Relaxed structures from a DFT study of CO adsorbed on amorphous SiO2 with 4.1 OH per nm²

They can include metastable forms and reference structures, such as a clean host or a free molecule. Learned potentials proposed many of the starting structures, and made any amorphous part.

A slab (CH12O61Si29), relaxed in r2SCAN+rVV10 with the first 34 atoms held:
103
Lattice="12.0481 0 0 -0.1842 12.0409 0 0 0 28" pbc="T T F"
H 6.495 8.504 5
H 1.397 2.37 5.221
H 5.891 4.253 5.189
H 11.44 11.547 5.236
O 0.269 11.591 5.618
O 0.771 2.226 5.933
O 8.161 3.645 6.092
H 10.633 4.226 6.212
Si 6.606 3.958 6.436
Si 6.571 8.685 6.449
Si 0.771 0.764 6.654
O 7.192 10.182 6.744
H 2.94 4.14 6.884
Si 9.444 3.98 7.027
O 5.941 2.668 7.147
O 7.549 7.546 7.092
O 5.076 8.57 7.086
O 2.237 0.405 7.21
O 6.488 5.182 7.481
O 9.145 0.083 7.704
O 11.695 0.874 7.784
O 9.067 5.368 7.81
O 3.884 10.753 7.875
O 9.703 2.679 7.951
Si 7.654 6.183 7.968
Si 7.948 10.878 8
Si 3.326 0.06 8.346
Si 10.2 1.178 8.301
Si 4.285 9.267 8.312
O 8.806 9.659 8.647
O 2.967 8.441 8.835
O 6.863 11.426 9.101
O 5.329 9.28 9.562
O 2.308 11.819 9.685
Si 3.02 4.296 8.328
O 3.022 5.893 8.453
O 4.471 1.164 8.66
Si 5.368 2.514 8.669
O 4.386 3.745 8.989
O 1.809 3.599 9.153
O 7.321 6.419 9.536
Si 2.856 7.018 9.568
O 6.532 2.622 9.808
O 10.353 1.096 9.902
Si 9.196 9.471 10.215
O 1.411 6.775 10.269
O 11.73 3.279 10.548
O 10.682 9.995 10.498
O 4.137 7.027 10.575
Si 1.298 3.31 10.664
O 9.001 7.958 10.714
Si 7.107 11.491 10.705
O 9.044 3.179 10.782
Si 10.454 2.363 10.915
Si 4.962 8.401 10.911
O 7.968 0.86 11.033
Si 7.61 2.433 11.011
Si 7.656 7.08 10.966
Si 2.01 0.279 11.142
O 8.178 10.36 11.104
O 1.946 1.914 11.215
O 0.333 11.782 11.373
O 6.408 7.997 11.49
O 1.69 4.566 11.649
Si 1.177 6.119 11.738
O 5.863 11.325 11.726
O 3.965 9.256 11.847
Si 11.427 10.57 11.81
O 7.94 6.047 12.168
O 11.711 6.143 12.333
O 2.762 11.62 12.269
O 10.738 1.828 12.407
O 0.23 9.311 12.359
O 7.127 2.754 12.521
O 1.965 7.168 12.71
O 10.366 11.218 12.879
Si 3.368 10.273 12.957
Si 1.171 8.447 13.365
Si 5.951 11.276 13.379
Si 10.301 0.695 13.467
H 8.003 10.387 13.457
Si 8.242 6.451 13.729
O 8.746 0.935 13.802
Si 11.193 6.593 13.83
O 9.704 7.186 13.751
Si 7.382 1.85 13.875
O 2.28 9.493 13.882
O 7.132 10.258 13.852
O 4.571 10.673 13.937
O 6.227 0.725 13.954
H 7.021 8.319 14.139
O 2.072 2.41 14.389
O 7.109 7.382 14.372
O 0.147 7.748 14.416
C 1.291 3.203 14.535
O 8.367 5.097 14.623
O 11.252 0.941 14.756
H 11.824 4.631 14.785
O 11.119 5.297 14.809
H 9.283 4.921 14.903
H 7.559 3.696 15.07
O 7.315 2.755 15.184
H 11.112 0.415 15.545

A slab (CH12O61Si29), relaxed in r2SCAN+rVV10 with the first 34 atoms held:
103
Lattice="12.0481 0 0 -0.1842 12.0409 0 0 0 28" pbc="T T F"
H 6.495 8.504 5
H 1.397 2.37 5.221
H 5.891 4.253 5.189
H 11.44 11.547 5.236
O 0.269 11.591 5.618
O 0.771 2.226 5.933
O 8.161 3.645 6.092
H 10.633 4.226 6.212
Si 6.606 3.958 6.436
Si 6.571 8.685 6.449
Si 0.771 0.764 6.654
O 7.192 10.182 6.744
H 2.94 4.14 6.884
Si 9.444 3.98 7.027
O 5.941 2.668 7.147
O 7.549 7.546 7.092
O 5.076 8.57 7.086
O 2.237 0.405 7.21
O 6.488 5.182 7.481
O 9.145 0.083 7.704
O 11.695 0.874 7.784
O 9.067 5.368 7.81
O 3.884 10.753 7.875
O 9.703 2.679 7.951
Si 7.654 6.183 7.968
Si 7.948 10.878 8
Si 3.326 0.06 8.346
Si 10.2 1.178 8.301
Si 4.285 9.267 8.312
O 8.806 9.659 8.647
O 2.967 8.441 8.835
O 6.863 11.426 9.101
O 5.329 9.28 9.562
O 2.308 11.819 9.685
Si 3.02 4.296 8.328
O 3.02 5.892 8.454
O 4.471 1.164 8.66
Si 5.369 2.514 8.67
O 4.386 3.746 8.989
O 1.809 3.597 9.154
O 7.321 6.419 9.535
Si 2.856 7.018 9.568
O 6.532 2.622 9.809
O 10.353 1.095 9.903
Si 9.196 9.47 10.214
O 1.412 6.776 10.271
O 10.683 9.993 10.496
O 11.73 3.278 10.55
O 4.137 7.027 10.575
Si 1.298 3.309 10.664
O 9.001 7.958 10.714
Si 7.107 11.49 10.705
O 9.045 3.177 10.785
Si 10.455 2.361 10.917
Si 4.962 8.4 10.911
O 7.968 0.86 11.033
Si 7.609 2.432 11.012
Si 7.656 7.08 10.966
Si 2.01 0.278 11.142
O 8.179 10.359 11.104
O 1.946 1.913 11.216
O 0.334 11.78 11.373
O 6.408 7.997 11.491
O 1.692 4.565 11.649
Si 1.179 6.118 11.74
O 5.864 11.323 11.725
O 3.965 9.255 11.847
Si 11.429 10.567 11.808
O 7.941 6.045 12.167
O 11.713 6.14 12.335
O 2.763 11.62 12.269
O 10.739 1.825 12.408
O 0.233 9.308 12.355
O 7.126 2.752 12.522
O 1.966 7.166 12.712
O 10.366 11.212 12.877
Si 3.368 10.272 12.957
Si 1.172 8.446 13.365
H 8.001 10.377 13.443
Si 5.952 11.273 13.378
Si 10.302 0.689 13.466
Si 8.243 6.447 13.728
O 8.748 0.934 13.801
Si 11.194 6.592 13.832
O 9.704 7.183 13.751
O 7.134 10.254 13.849
Si 7.383 1.847 13.876
O 2.28 9.493 13.882
O 4.572 10.671 13.937
O 6.229 0.722 13.955
H 7.021 8.312 14.142
O 2.068 2.406 14.396
O 7.111 7.376 14.373
O 0.147 7.75 14.416
C 1.285 3.198 14.54
O 8.37 5.091 14.618
O 11.256 0.929 14.755
H 11.824 4.63 14.787
O 11.121 5.298 14.813
H 9.286 4.917 14.901
H 7.56 3.691 15.071
O 7.315 2.751 15.185
H 11.157 0.359 15.519

A slab (CH12O61Si29), relaxed in r2SCAN+rVV10 with the first 34 atoms held:
103
Lattice="12.0481 0 0 -0.1842 12.0409 0 0 0 28" pbc="T T F"
H 6.495 8.504 5
H 1.397 2.37 5.221
H 5.891 4.253 5.189
H 11.44 11.547 5.236
O 0.269 11.591 5.618
O 0.771 2.226 5.933
O 8.161 3.645 6.092
H 10.633 4.226 6.212
Si 6.606 3.958 6.436
Si 6.571 8.685 6.449
Si 0.771 0.764 6.654
O 7.192 10.182 6.744
H 2.94 4.14 6.884
Si 9.444 3.98 7.027
O 5.941 2.668 7.147
O 7.549 7.546 7.092
O 5.076 8.57 7.086
O 2.237 0.405 7.21
O 6.488 5.182 7.481
O 9.145 0.083 7.704
O 11.695 0.874 7.784
O 9.067 5.368 7.81
O 3.884 10.753 7.875
O 9.703 2.679 7.951
Si 7.654 6.183 7.968
Si 7.948 10.878 8
Si 3.326 0.06 8.346
Si 10.2 1.178 8.301
Si 4.285 9.267 8.312
O 8.806 9.659 8.647
O 2.967 8.441 8.835
O 6.863 11.426 9.101
O 5.329 9.28 9.562
O 2.308 11.819 9.685
Si 3.017 4.294 8.329
O 3.011 5.89 8.457
O 4.471 1.165 8.66
Si 5.367 2.515 8.669
O 4.385 3.747 8.988
O 1.807 3.589 9.151
O 7.323 6.419 9.536
Si 2.853 7.019 9.57
O 6.532 2.625 9.808
O 10.354 1.096 9.903
Si 9.197 9.472 10.214
O 1.409 6.783 10.277
O 10.684 9.995 10.497
O 11.731 3.278 10.553
O 4.138 7.026 10.573
Si 1.299 3.308 10.664
O 9.002 7.959 10.714
Si 7.107 11.49 10.705
O 9.045 3.178 10.785
Si 10.455 2.361 10.918
Si 4.962 8.399 10.91
O 7.967 0.861 11.03
Si 7.609 2.434 11.011
Si 7.657 7.081 10.966
Si 2.013 0.277 11.144
O 8.18 10.361 11.104
O 1.948 1.913 11.218
O 0.337 11.779 11.378
O 6.409 7.997 11.49
O 1.698 4.568 11.642
Si 1.183 6.117 11.743
O 5.865 11.323 11.726
O 3.967 9.251 11.849
Si 11.43 10.567 11.81
O 7.942 6.049 12.169
O 11.719 6.133 12.348
O 2.771 11.616 12.263
O 10.737 1.823 12.409
O 0.231 9.305 12.358
O 7.125 2.754 12.52
O 1.969 7.166 12.716
O 10.368 11.211 12.88
Si 3.372 10.272 12.957
Si 1.175 8.447 13.366
Si 5.952 11.275 13.379
Si 10.299 0.688 13.466
H 8.007 10.393 13.459
Si 8.242 6.454 13.729
O 8.742 0.928 13.794
Si 11.198 6.598 13.837
O 9.707 7.183 13.753
Si 7.382 1.848 13.873
O 2.281 9.496 13.882
O 7.137 10.26 13.853
O 4.575 10.669 13.939
O 6.224 0.726 13.954
H 7.027 8.328 14.135
C 1.888 2.312 14.407
O 7.114 7.392 14.37
O 0.152 7.752 14.421
O 1.36 3.293 14.585
O 8.358 5.101 14.625
O 11.241 0.931 14.763
O 11.114 5.313 14.835
H 11.842 4.686 14.883
H 9.267 4.926 14.922
H 7.554 3.693 15.068
O 7.32 2.751 15.183
H 11.139 0.358 15.524
